Relaxed structures: Pm-3m SrTiO3(100) on C2/m In2Si2O7(110)

5 cells of SrTiO3(100) on 3 of In2Si2O7(110), with [011] along [1-10]; the film is strained by +3.3% and −3.2% in the plane and +0.2% along its normal. The learned potential PET-MAD placed the film on the substrate, for up to three pairs of terminations. DFT then relaxed up to 6 Å on each side of the interface, with the rest of the substrate held and the rest of the film rigid, and the same atoms of each slab alone.

The interface (24 In, 159 O, 24 Si, 25 Sr and 25 Ti atoms), relaxed in r2SCAN+rVV10:
257
Lattice="-0.7343 5.3919 0 -14.1124 0 0 0 0 53.76" pbc="T T F"
O -9.827 2.636 7.235
O -5.123 2.636 7.235
O -0.419 2.636 7.235
O -11.467 0.377 7.457
O -6.763 0.377 7.457
O -2.059 0.377 7.457
In -13.142 4 7.92
In -8.437 4 7.92
In -3.733 4 7.92
Si -10.723 1.642 8.173
Si -6.019 1.642 8.173
Si -1.315 1.642 8.173
O -11.825 2.641 8.928
O -7.121 2.641 8.928
O -2.417 2.641 8.928
O -9.761 1.056 9.355
O -5.056 1.056 9.355
O -0.352 1.056 9.355
O -13.801 4.264 9.88
O -9.097 4.264 9.88
O -4.393 4.264 9.88
Si -13.943 0.081 10.536
Si -9.239 0.081 10.536
Si -4.534 0.081 10.536
In -12.347 2.989 10.992
In -7.643 2.989 10.992
In -2.938 2.989 10.992
O -11.241 4.825 11.321
O -6.537 4.825 11.321
O -1.833 4.825 11.321
O -13.046 1.05 11.496
O -8.342 1.05 11.496
O -3.638 1.05 11.496
O -10.926 2.233 12.546
O -6.222 2.233 12.546
O -1.518 2.233 12.546
O -13.514 3.912 12.552
O -8.81 3.912 12.552
O -4.106 3.912 12.552
In -11.611 0.275 12.981
In -6.907 0.275 12.981
In -2.203 0.275 12.981
Si -10.004 3.252 13.431
Si -5.3 3.252 13.431
Si -0.596 3.252 13.431
O -10.926 4.385 14.163
O -6.222 4.385 14.163
O -1.518 4.385 14.163
O -13.963 2.394 14.573
O -9.259 2.394 14.573
O -4.555 2.394 14.573
O -12.296 0.402 14.983
O -7.592 0.402 14.983
O -2.888 0.402 14.983
Si -13.218 1.535 15.715
Si -8.514 1.535 15.715
Si -3.81 1.535 15.715
In -11.611 4.512 16.165
In -6.907 4.512 16.165
In -2.203 4.512 16.165
O -9.708 0.875 16.594
O -5.004 0.875 16.594
O -0.3 0.875 16.594
O -12.296 2.554 16.6
O -7.592 2.554 16.6
O -2.888 2.554 16.6
O -12.045 0.02 17.732
O -7.341 0.02 17.732
O -2.637 0.02 17.732
O -10.192 3.732 17.725
O -5.488 3.732 17.725
O -0.784 3.732 17.725
In -10.877 1.774 18.16
In -6.173 1.774 18.16
In -1.468 1.774 18.16
Si -13.974 4.751 18.61
Si -9.27 4.751 18.61
Si -4.566 4.751 18.61
O -14.162 0.493 19.343
O -9.458 0.493 19.343
O -4.754 0.493 19.343
O -13.229 3.893 19.752
O -8.525 3.893 19.752
O -3.821 3.893 19.752
O -11.562 1.901 20.162
O -6.857 1.901 20.162
O -2.153 1.901 20.162
Si -12.484 3.034 20.894
Si -7.78 3.034 20.894
Si -3.075 3.034 20.894
In -10.143 0.619 21.345
In -5.438 0.619 21.345
In -0.734 0.619 21.345
O -13.678 2.374 21.773
O -8.974 2.374 21.773
O -4.27 2.374 21.773
O -11.562 4.053 21.779
O -6.857 4.053 21.779
O -2.153 4.053 21.779
O -14.17 5.235 22.645
O -9.391 5.27 22.777
O -4.714 5.218 22.936
O -11.248 1.468 22.993
O -6.557 1.494 23.018
O -1.848 1.499 23.014
In -10.088 3.317 23.263
In -5.391 3.256 23.354
In -0.671 3.294 23.364
Si -12.552 0.763 23.654
Si -7.823 0.828 23.822
Si -3.032 0.783 23.872
O -13.383 1.885 24.487
O -8.759 1.978 24.519
O -3.944 1.928 24.603
O -12.852 4.86 24.558
O -7.905 5.184 24.911
O -3.073 5.225 24.997
O -10.447 4.159 25.173
O -5.936 3.462 25.403
O -1.055 3.576 25.465
Si -11.779 4.916 25.757
Si -7.088 4.426 26.082
O -11.058 1.04 26.247
Si -2.127 4.612 26.172
In -9.781 2.575 26.404
In -4.678 2.164 26.548
In -13.678 2.34 26.51
O -12.235 3.901 26.919
O -5.594 0.176 26.958
O -0.587 0.419 26.953
O -7.989 3.418 26.986
O -3.097 3.647 27.071
O -10.205 2.894 28.496
O -4.553 1.896 28.611
O -13.29 2.336 28.57
Ti -11.741 4.226 28.91
Ti -5.424 0.145 29.021
O -9.947 0.179 29.049
Ti -0.112 0.785 29.033
O -7.22 1.244 28.987
O -1.785 1.953 29.077
Ti -8.373 2.575 29.059
Ti -3.05 3.219 29.056
O -13.402 5.151 29.119
O -4.708 4.538 29.164
O -7.365 4.032 29.407
O -1.976 4.675 29.377
Sr -11.374 1.473 30.729
O -11.792 3.904 30.821
O -5.443 0.401 30.928
O -14.113 1.118 30.912
O -8.831 2.307 30.874
Sr -5.802 2.865 30.941
Sr -14.428 3.637 30.897
Sr -8.979 5.135 30.89
Sr -2.751 0.53 30.978
O -3.334 3.03 30.963
O -9.937 0.43 32.722
O -7.524 3.8 32.806
Ti -11.726 4.301 32.836
O -4.768 4.331 32.833
O -2.003 4.772 32.822
O -13.391 5.246 32.79
Ti -5.471 0.155 32.883
Ti -14.079 1.104 32.868
O -7.187 1.07 32.855
O -1.655 2.062 32.869
Ti -8.611 2.309 32.851
O -13.001 2.597 32.938
Ti -3.102 3.269 32.879
O -4.41 1.646 33.045
O -10.289 3.123 32.99
O -5.55 0.014 34.814
Sr -2.801 0.553 34.814
O -14.164 1.093 34.814
Sr -11.415 1.632 34.814
O -8.666 2.171 34.814
Sr -5.917 2.71 34.814
O -3.168 3.249 34.814
Sr -14.531 3.789 34.814
O -11.782 4.328 34.814
Sr -9.033 4.867 34.814
O -12.606 0.014 36.77
Ti -5.55 0.014 36.77
O -9.857 0.553 36.77
Ti -14.164 1.093 36.77
O -7.108 1.093 36.77
O -4.359 1.632 36.77
Ti -8.666 2.171 36.77
O -1.609 2.171 36.77
O -12.973 2.71 36.77
O -10.224 3.249 36.77
Ti -3.168 3.249 36.77
O -7.475 3.789 36.77
Ti -11.782 4.328 36.77
O -4.726 4.328 36.77
O -1.977 4.867 36.77
O -5.55 0.014 38.726
Sr -2.801 0.553 38.726
O -14.164 1.093 38.726
Sr -11.415 1.632 38.726
O -8.666 2.171 38.726
Sr -5.917 2.71 38.726
O -3.168 3.249 38.726
Sr -14.531 3.789 38.726
O -11.782 4.328 38.726
Sr -9.033 4.867 38.726
O -12.606 0.014 40.681
Ti -5.55 0.014 40.681
O -9.857 0.553 40.681
Ti -14.164 1.093 40.681
O -7.108 1.093 40.681
O -4.359 1.632 40.681
Ti -8.666 2.171 40.681
O -1.609 2.171 40.681
O -12.973 2.71 40.681
O -10.224 3.249 40.681
Ti -3.168 3.249 40.681
O -7.475 3.789 40.681
Ti -11.782 4.328 40.681
O -4.726 4.328 40.681
O -1.977 4.867 40.681
Sr -2.776 0.578 42.575
O -14.177 1.077 42.618
Sr -11.39 1.656 42.575
O -8.679 2.156 42.618
Sr -5.892 2.735 42.575
O -3.181 3.234 42.618
Sr -14.507 3.813 42.575
O -11.795 4.312 42.618
Sr -9.008 4.891 42.575
O -6.297 5.391 42.618
Ti -5.506 0.068 44.627
O -9.88 0.517 44.592
O -7.14 1.042 44.569
Ti -14.12 1.147 44.627
O -4.382 1.595 44.592
O -1.642 2.12 44.569
Ti -8.622 2.225 44.627
O -12.996 2.674 44.592
O -10.256 3.198 44.569
Ti -3.124 3.304 44.627
O -7.498 3.752 44.592
O -4.758 4.277 44.569
Ti -11.738 4.382 44.627
O -2 4.831 44.592
O -13.372 5.355 44.569
Sr -2.753 0.605 46.331
Sr -11.367 1.683 46.331
Sr -5.869 2.762 46.331
Sr -14.483 3.84 46.331
Sr -8.985 4.919 46.331
O -14.193 1.06 46.53
O -8.695 2.138 46.53
O -3.197 3.216 46.53
O -11.811 4.295 46.53
O -6.313 5.373 46.53

The strained slab of Pm-3m SrTiO3(100) alone (75 O, 25 Sr and 25 Ti atoms), relaxed in r2SCAN+rVV10:
125
Lattice="-0.7343 5.3919 0 -14.1124 0 0 0 0 30.72" pbc="T T F"
O -7.174 1.006 6.529
O -1.676 2.083 6.529
O -10.291 3.162 6.53
O -4.792 4.241 6.531
O -13.406 5.319 6.529
Ti -5.482 0.095 6.724
O -9.931 0.467 6.738
Ti -14.096 1.173 6.724
O -4.432 1.545 6.737
Ti -8.598 2.251 6.724
O -13.046 2.623 6.737
Ti -3.1 3.329 6.724
O -7.548 3.702 6.737
Ti -11.714 4.408 6.724
O -2.051 4.78 6.737
Sr -2.753 0.605 8.48
Sr -11.367 1.684 8.48
Sr -5.869 2.763 8.479
Sr -14.483 3.841 8.479
Sr -8.985 4.919 8.479
O -14.207 1.052 8.573
O -8.709 2.13 8.573
O -3.21 3.208 8.573
O -11.825 4.287 8.573
O -6.328 5.366 8.573
Ti -5.497 0.079 10.544
O -9.913 0.489 10.537
O -7.18 0.998 10.531
Ti -14.111 1.156 10.544
O -4.418 1.57 10.537
O -1.682 2.075 10.531
Ti -8.613 2.235 10.544
O -13.031 2.647 10.537
O -10.294 3.157 10.53
Ti -3.114 3.313 10.544
O -7.529 3.723 10.537
O -4.794 4.239 10.53
Ti -11.729 4.392 10.544
O -2.03 4.801 10.537
O -13.41 5.315 10.53
O -5.559 0.013 12.481
Sr -2.81 0.552 12.481
O -14.173 1.091 12.481
Sr -11.424 1.63 12.481
O -8.675 2.17 12.481
Sr -5.926 2.709 12.481
O -3.177 3.248 12.481
Sr -14.54 3.787 12.481
O -11.791 4.326 12.481
Sr -9.042 4.866 12.481
O -12.615 0.013 14.437
Ti -5.559 0.013 14.437
O -9.866 0.552 14.437
Ti -14.173 1.091 14.437
O -7.117 1.091 14.437
O -4.368 1.63 14.437
Ti -8.675 2.17 14.437
O -1.619 2.17 14.437
O -12.982 2.709 14.437
O -10.233 3.248 14.437
Ti -3.177 3.248 14.437
O -7.484 3.787 14.437
Ti -11.791 4.326 14.437
O -4.735 4.326 14.437
O -1.986 4.866 14.437
O -5.559 0.013 16.392
Sr -2.81 0.552 16.392
O -14.173 1.091 16.392
Sr -11.424 1.63 16.392
O -8.675 2.17 16.392
Sr -5.926 2.709 16.392
O -3.177 3.248 16.392
Sr -14.54 3.787 16.392
O -11.791 4.326 16.392
Sr -9.042 4.866 16.392
O -12.615 0.013 18.348
Ti -5.559 0.013 18.348
O -9.866 0.552 18.348
Ti -14.173 1.091 18.348
O -7.117 1.091 18.348
O -4.368 1.63 18.348
Ti -8.675 2.17 18.348
O -1.619 2.17 18.348
O -12.982 2.709 18.348
O -10.233 3.248 18.348
Ti -3.177 3.248 18.348
O -7.484 3.787 18.348
Ti -11.791 4.326 18.348
O -4.735 4.326 18.348
O -1.986 4.866 18.348
Sr -2.785 0.576 20.242
Sr -11.399 1.655 20.242
Sr -5.901 2.733 20.242
Sr -14.516 3.812 20.242
Sr -9.018 4.89 20.242
O -14.186 1.076 20.284
O -8.688 2.154 20.284
O -3.19 3.232 20.284
O -11.805 4.311 20.284
O -6.306 5.389 20.284
O -7.149 1.04 22.235
O -1.651 2.119 22.235
O -10.265 3.197 22.235
O -4.767 4.275 22.235
O -13.382 5.354 22.235
Ti -5.515 0.067 22.294
O -9.889 0.516 22.259
Ti -14.129 1.145 22.294
O -4.391 1.594 22.259
Ti -8.631 2.224 22.294
O -13.005 2.672 22.259
Ti -3.133 3.302 22.294
O -7.507 3.751 22.259
Ti -11.747 4.38 22.294
O -2.009 4.829 22.259
Sr -2.762 0.604 23.997
Sr -11.377 1.682 23.997
Sr -5.878 2.76 23.997
Sr -14.493 3.839 23.997
Sr -8.995 4.917 23.997
O -14.202 1.058 24.197
O -8.704 2.137 24.197
O -3.206 3.215 24.197
O -11.82 4.293 24.197
O -6.322 5.372 24.197

The interface (24 In, 159 O, 24 Si, 25 Sr and 25 Ti atoms), relaxed in r2SCAN+rVV10:
257
Lattice="-0.7343 5.3919 0 -14.1124 0 0 0 0 53.76" pbc="T T F"
O -9.827 2.636 7.093
O -5.123 2.636 7.093
O -0.419 2.636 7.093
O -11.467 0.377 7.315
O -6.763 0.377 7.315
O -2.059 0.377 7.315
In -13.142 4 7.778
In -8.437 4 7.778
In -3.733 4 7.778
Si -10.723 1.642 8.031
Si -6.019 1.642 8.031
Si -1.315 1.642 8.031
O -11.825 2.641 8.786
O -7.121 2.641 8.786
O -2.417 2.641 8.786
O -9.761 1.056 9.213
O -5.056 1.056 9.213
O -0.352 1.056 9.213
O -13.801 4.264 9.738
O -9.097 4.264 9.738
O -4.393 4.264 9.738
Si -13.943 0.081 10.394
Si -9.239 0.081 10.394
Si -4.534 0.081 10.394
In -12.347 2.989 10.85
In -7.643 2.989 10.85
In -2.938 2.989 10.85
O -11.241 4.825 11.179
O -6.537 4.825 11.179
O -1.833 4.825 11.179
O -13.046 1.05 11.354
O -8.342 1.05 11.354
O -3.638 1.05 11.354
O -10.926 2.233 12.404
O -6.222 2.233 12.404
O -1.518 2.233 12.404
O -13.514 3.912 12.41
O -8.81 3.912 12.41
O -4.106 3.912 12.41
In -11.611 0.275 12.839
In -6.907 0.275 12.839
In -2.203 0.275 12.839
Si -10.004 3.252 13.289
Si -5.3 3.252 13.289
Si -0.596 3.252 13.289
O -10.926 4.385 14.021
O -6.222 4.385 14.021
O -1.518 4.385 14.021
O -13.963 2.394 14.431
O -9.259 2.394 14.431
O -4.555 2.394 14.431
O -12.296 0.402 14.841
O -7.592 0.402 14.841
O -2.888 0.402 14.841
Si -13.218 1.535 15.573
Si -8.514 1.535 15.573
Si -3.81 1.535 15.573
In -11.611 4.512 16.023
In -6.907 4.512 16.023
In -2.203 4.512 16.023
O -9.708 0.875 16.452
O -5.004 0.875 16.452
O -0.3 0.875 16.452
O -12.296 2.554 16.458
O -7.592 2.554 16.458
O -2.888 2.554 16.458
O -12.045 0.02 17.59
O -7.341 0.02 17.59
O -2.637 0.02 17.59
O -10.192 3.732 17.583
O -5.488 3.732 17.583
O -0.784 3.732 17.583
In -10.877 1.774 18.018
In -6.173 1.774 18.018
In -1.468 1.774 18.018
Si -13.974 4.751 18.468
Si -9.27 4.751 18.468
Si -4.566 4.751 18.468
O -14.162 0.493 19.201
O -9.458 0.493 19.201
O -4.754 0.493 19.201
O -13.229 3.893 19.61
O -8.525 3.893 19.61
O -3.821 3.893 19.61
O -11.562 1.901 20.02
O -6.857 1.901 20.02
O -2.153 1.901 20.02
Si -12.484 3.034 20.752
Si -7.78 3.034 20.752
Si -3.075 3.034 20.752
In -10.143 0.619 21.203
In -5.438 0.619 21.203
In -0.734 0.619 21.203
O -13.678 2.374 21.631
O -8.974 2.374 21.631
O -4.27 2.374 21.631
O -11.562 4.053 21.637
O -6.857 4.053 21.637
O -2.153 4.053 21.637
O -9.414 5.238 22.596
O -11.284 1.482 22.837
O -14.185 5.284 22.751
O -4.761 5.262 22.755
O -6.532 1.452 22.87
O -1.888 1.509 22.865
In -10.107 3.295 23.083
In -5.404 3.288 23.222
In -0.715 3.297 23.207
Si -7.81 0.783 23.612
Si -12.558 0.904 23.68
Si -3.141 0.878 23.705
O -8.71 1.96 24.272
O -4.04 2.035 24.441
O -13.399 2.095 24.413
O -8.103 5.116 24.764
O -12.677 5.338 24.849
O -3.301 5.336 24.885
O -10.69 3.549 25.037
O -6.025 3.569 25.242
O -1.222 3.74 25.208
Si -11.647 4.609 25.831
Si -7.179 4.504 25.946
Si -2.286 4.737 25.989
In -9.55 2.187 26.16
In -4.794 2.335 26.486
In -14.123 2.578 26.49
O -9.975 0.278 26.617
O -0.686 0.524 26.709
O -5.743 0.322 26.77
O -8.045 3.416 26.842
O -12.346 3.686 26.939
O -3.175 3.728 26.908
O -14.416 3 28.519
O -5.209 2.495 28.56
O -10.36 1.765 28.926
Sr -13.802 0.639 29.049
Sr -7.778 2.095 29.025
Sr -10.949 4.353 28.962
O -2.324 0.36 29.134
O -8.498 4.872 29.11
Sr -5.578 5.213 29.078
Sr -2.628 2.974 29.165
O -12.774 4.956 30.575
O -12.453 2.26 30.749
Ti -10.643 1.634 30.756
O -6.834 3.602 30.81
Ti -2.162 0.34 30.933
Ti -13.854 3.498 30.947
O -1.381 4.511 30.875
Ti -8.366 4.793 30.892
O -6.486 0.959 30.961
O -3.82 1.381 31.017
O -4.151 4.058 31.006
O -9.3 0.373 31.085
O -1.012 1.854 31.063
Ti -5.267 2.546 31.087
O -9.622 3.136 31.072
O -13.81 3.601 32.826
Sr -13.457 0.898 32.891
O -10.888 1.452 32.91
Sr -8.097 1.995 32.944
O -5.354 2.545 32.916
Sr -2.5 3.054 32.932
Sr -11.101 4.21 32.926
O -8.335 4.698 32.944
O -2.204 0.292 32.955
Sr -5.661 5.228 32.962
O -9.228 0.368 34.86
Ti -2.172 0.368 34.86
O -6.479 0.907 34.86
Ti -10.786 1.446 34.86
O -3.73 1.446 34.86
O -0.981 1.986 34.86
O -12.344 2.525 34.86
Ti -5.288 2.525 34.86
O -9.595 3.064 34.86
Ti -13.902 3.603 34.86
O -6.846 3.603 34.86
O -4.097 4.142 34.86
Ti -8.404 4.681 34.86
O -1.348 4.681 34.86
O -12.711 5.221 34.86
O -2.172 0.368 36.815
Sr -13.535 0.907 36.815
O -10.786 1.446 36.815
Sr -8.037 1.986 36.815
O -5.288 2.525 36.815
Sr -2.539 3.064 36.815
O -13.902 3.603 36.815
Sr -11.153 4.142 36.815
O -8.404 4.681 36.815
Sr -5.655 5.221 36.815
O -9.228 0.368 38.771
Ti -2.172 0.368 38.771
O -6.479 0.907 38.771
Ti -10.786 1.446 38.771
O -3.73 1.446 38.771
O -0.981 1.986 38.771
O -12.344 2.525 38.771
Ti -5.288 2.525 38.771
O -9.595 3.064 38.771
Ti -13.902 3.603 38.771
O -6.846 3.603 38.771
O -4.097 4.142 38.771
Ti -8.404 4.681 38.771
O -1.348 4.681 38.771
O -12.711 5.221 38.771
O -2.172 0.368 40.727
Sr -13.535 0.907 40.727
O -10.786 1.446 40.727
Sr -8.037 1.986 40.727
O -5.288 2.525 40.727
Sr -2.539 3.064 40.727
O -13.902 3.603 40.727
Sr -11.153 4.142 40.727
O -8.404 4.681 40.727
Sr -5.655 5.221 40.727
Ti -2.237 0.304 42.659
O -9.164 0.46 42.677
O -6.426 0.97 42.671
Ti -10.851 1.382 42.659
O -3.666 1.539 42.677
O -0.928 2.049 42.671
Ti -5.353 2.461 42.659
O -12.28 2.617 42.677
O -9.542 3.127 42.671
Ti -13.967 3.539 42.659
O -6.782 3.696 42.677
O -4.044 4.206 42.671
Ti -8.469 4.617 42.659
O -1.284 4.774 42.677
O -12.659 5.284 42.671
O -2.138 0.407 44.628
O -10.753 1.485 44.628
O -5.255 2.564 44.628
O -13.869 3.642 44.628
O -8.371 4.721 44.628
Sr -13.596 0.852 44.717
Sr -8.098 1.931 44.717
Sr -2.6 3.009 44.717
Sr -11.214 4.088 44.717
Sr -5.716 5.166 44.717
Ti -2.25 0.289 46.476
O -6.412 0.989 46.471
Ti -10.864 1.367 46.476
O -0.914 2.067 46.471
Ti -5.366 2.446 46.476
O -9.528 3.146 46.471
Ti -13.98 3.524 46.476
O -4.03 4.224 46.471
Ti -8.482 4.603 46.476
O -12.644 5.302 46.471
O -9.171 0.45 46.685
O -3.673 1.528 46.685
O -12.287 2.607 46.685
O -6.789 3.685 46.685
O -1.291 4.764 46.685

The strained slab of Pm-3m SrTiO3(100) alone (75 O, 25 Sr and 25 Ti atoms), relaxed in r2SCAN+rVV10:
125
Lattice="-0.7343 5.3919 0 -14.1124 0 0 0 0 30.72" pbc="T T F"
O -2.224 0.316 6.517
O -10.838 1.394 6.518
O -5.341 2.47 6.517
O -13.953 3.547 6.518
O -8.456 4.627 6.518
Sr -13.507 0.929 6.72
Sr -8.01 2.006 6.719
Sr -2.511 3.083 6.72
Sr -11.128 4.16 6.721
Sr -5.628 5.241 6.719
Ti -2.147 0.393 8.425
Ti -10.761 1.472 8.425
Ti -5.263 2.551 8.424
Ti -13.878 3.629 8.426
Ti -8.379 4.707 8.425
O -9.287 0.285 8.479
O -6.524 0.844 8.463
O -3.786 1.369 8.479
O -1.024 1.921 8.464
O -12.399 2.448 8.481
O -9.639 2.999 8.464
O -6.904 3.523 8.48
O -4.144 4.081 8.462
O -1.407 4.598 8.479
O -12.76 5.16 8.463
O -2.206 0.33 10.43
O -10.82 1.408 10.43
O -5.322 2.487 10.43
O -13.937 3.566 10.43
O -8.438 4.644 10.43
Sr -13.536 0.901 10.477
Sr -8.037 1.98 10.477
Sr -2.541 3.057 10.478
Sr -11.153 4.136 10.477
Sr -5.656 5.214 10.477
O -9.25 0.343 12.373
Ti -2.194 0.343 12.373
O -6.501 0.882 12.373
Ti -10.808 1.421 12.373
O -3.752 1.421 12.373
O -1.003 1.96 12.373
O -12.366 2.499 12.373
Ti -5.31 2.499 12.373
O -9.617 3.038 12.373
Ti -13.924 3.578 12.373
O -6.868 3.578 12.373
O -4.119 4.117 12.373
Ti -8.426 4.656 12.373
O -1.37 4.656 12.373
O -12.733 5.195 12.373
O -2.194 0.343 14.328
Sr -13.557 0.882 14.328
O -10.808 1.421 14.328
Sr -8.059 1.96 14.328
O -5.31 2.499 14.328
Sr -2.561 3.038 14.328
O -13.924 3.578 14.328
Sr -11.175 4.117 14.328
O -8.426 4.656 14.328
Sr -5.677 5.195 14.328
O -9.25 0.343 16.284
Ti -2.194 0.343 16.284
O -6.501 0.882 16.284
Ti -10.808 1.421 16.284
O -3.752 1.421 16.284
O -1.003 1.96 16.284
O -12.366 2.499 16.284
Ti -5.31 2.499 16.284
O -9.617 3.038 16.284
Ti -13.924 3.578 16.284
O -6.868 3.578 16.284
O -4.119 4.117 16.284
Ti -8.426 4.656 16.284
O -1.37 4.656 16.284
O -12.733 5.195 16.284
O -2.194 0.343 18.24
Sr -13.557 0.882 18.24
O -10.808 1.421 18.24
Sr -8.059 1.96 18.24
O -5.31 2.499 18.24
Sr -2.561 3.038 18.24
O -13.924 3.578 18.24
Sr -11.175 4.117 18.24
O -8.426 4.656 18.24
Sr -5.677 5.195 18.24
Ti -2.258 0.278 20.172
O -9.186 0.435 20.19
O -6.448 0.945 20.184
Ti -10.873 1.357 20.172
O -3.688 1.513 20.19
O -0.95 2.023 20.184
Ti -5.375 2.435 20.172
O -12.302 2.592 20.19
O -9.564 3.102 20.184
Ti -13.989 3.514 20.172
O -6.804 3.67 20.19
O -4.066 4.18 20.184
Ti -8.491 4.592 20.172
O -1.306 4.749 20.19
O -12.681 5.259 20.184
O -2.16 0.382 22.141
O -10.774 1.46 22.141
O -5.276 2.538 22.141
O -13.891 3.617 22.141
O -8.393 4.695 22.141
Sr -13.618 0.827 22.23
Sr -8.12 1.905 22.23
Sr -2.622 2.984 22.23
Sr -11.236 4.062 22.23
Sr -5.738 5.141 22.23
Ti -2.272 0.264 23.989
O -6.434 0.963 23.984
Ti -10.886 1.342 23.989
O -0.935 2.042 23.984
Ti -5.388 2.42 23.989
O -9.55 3.12 23.984
Ti -14.002 3.499 23.989
O -4.052 4.199 23.984
Ti -8.504 4.577 23.989
O -12.666 5.277 23.984
O -9.193 0.425 24.198
O -3.695 1.503 24.198
O -12.309 2.582 24.198
O -6.811 3.66 24.198
O -1.313 4.738 24.198
